Relaxed crystal structures

RbEuS2 (R-3m), relaxed in PBE:
{"group": "R-3m", "cell": {"a": 4.216, "c": 22.887}, "sites": [["Rb", "3a", 0, 0, 0], ["Eu", "3b", 0, 0, 0.5], ["S", "6c", 0, 0, 0.2311]]}

Eu2SiS4 (P21/m), relaxed in PBE:
{"group": "P2_1/m", "cell": {"a": 6.58, "b": 6.61, "c": 8.08, "beta": 107.9}, "sites": [["Eu", "2e", 0.2195, 0.25, 0.5514], ["Eu", "2e", 0.2664, 0.25, 0.0673], ["Si", "2e", 0.2269, 0.75, 0.3007], ["S", "2e", 0.4193, 0.75, 0.1301], ["S", "2e", 0.3972, 0.75, 0.5713], ["S", "4f", 0.0103, 0.5003, 0.241]]}

RbGd3S5 (Cmcm), relaxed in PBE:
{"group": "Cmcm", "cell": {"a": 4.056, "b": 13.468, "c": 17.741}, "sites": [["Rb", "4c", 0, 0.5202, 0.25], ["Gd", "4a", 0, 0, 0], ["Gd", "8f", 0, 0.2683, 0.1101], ["S", "4c", 0, 0.2084, 0.25], ["S", "8f", 0, 0.3639, 0.5451], ["S", "8f", 0, 0.102, 0.6306]]}

Eu2SiS4 (Fddd), relaxed in PBE:
{"group": "Fddd", "origin": 2, "cell": {"a": 7.658, "b": 15.635, "c": 12.293}, "sites": [["Si", "8a", 0.125, 0.125, 0.125], ["Eu", "16g", 0.125, 0.125, 0.4294], ["S", "32h", -0.0364, 0.052, 0.2339]]}

Eu2SiS4 (P21), relaxed in PBE:
{"group": "P2_1", "cell": {"a": 6.55, "b": 6.741, "c": 8.04, "beta": 107.9}, "sites": [["Eu", "2a", 0.2147, 0.227, 0.5489], ["Eu", "2a", 0.2647, 0.2179, 0.0669], ["Si", "2a", 0.2297, 0.7585, 0.3014], ["S", "2a", 0.4248, 0.7852, 0.1324], ["S", "2a", 0.401, 0.7934, 0.5717], ["S", "2a", 0.0344, 0.4968, 0.2475], ["S", "2a", -0.0084, 0.9882, 0.235]]}

Eu2GeS4 (P21), relaxed in PBE:
{"group": "P2_1", "cell": {"a": 6.688, "b": 6.856, "c": 8.002, "beta": 107.81}, "sites": [["Eu", "2a", 0.2157, 0.224, 0.5519], ["Eu", "2a", 0.2565, 0.2103, 0.0642], ["Ge", "2a", 0.241, 0.7546, 0.3064], ["S", "2a", 0.4372, 0.7989, 0.1254], ["S", "2a", 0.425, 0.8138, 0.5874], ["S", "2a", 0.032, 0.4887, 0.2506], ["S", "2a", -0.0095, 0.9876, 0.2377]]}

Eu2SnS4 (Ama2), relaxed in PBE:
{"group": "Ama2", "cell": {"a": 9.802, "b": 10.408, "c": 7.236}, "sites": [["Eu", "4a", 0, 0, 0], ["Eu", "4b", 0.25, 0.1905, 0.4553], ["Sn", "4b", 0.25, 0.2752, 0.9639], ["S", "4b", 0.25, 0.0642, 0.8036], ["S", "4b", 0.25, 0.4456, 0.7316], ["S", "8c", 0.0503, 0.2648, 0.165]]}

Eu2GeS4 (Ama2), relaxed in PBE:
{"group": "Ama2", "cell": {"a": 9.661, "b": 10.196, "c": 7.12}, "sites": [["Eu", "4a", 0, 0, 0], ["Eu", "4b", 0.25, 0.1898, 0.446], ["Ge", "4b", 0.25, 0.2739, 0.9595], ["S", "4b", 0.25, 0.0769, 0.8094], ["S", "4b", 0.25, 0.4339, 0.7364], ["S", "8c", 0.0601, 0.2743, 0.1437]]}
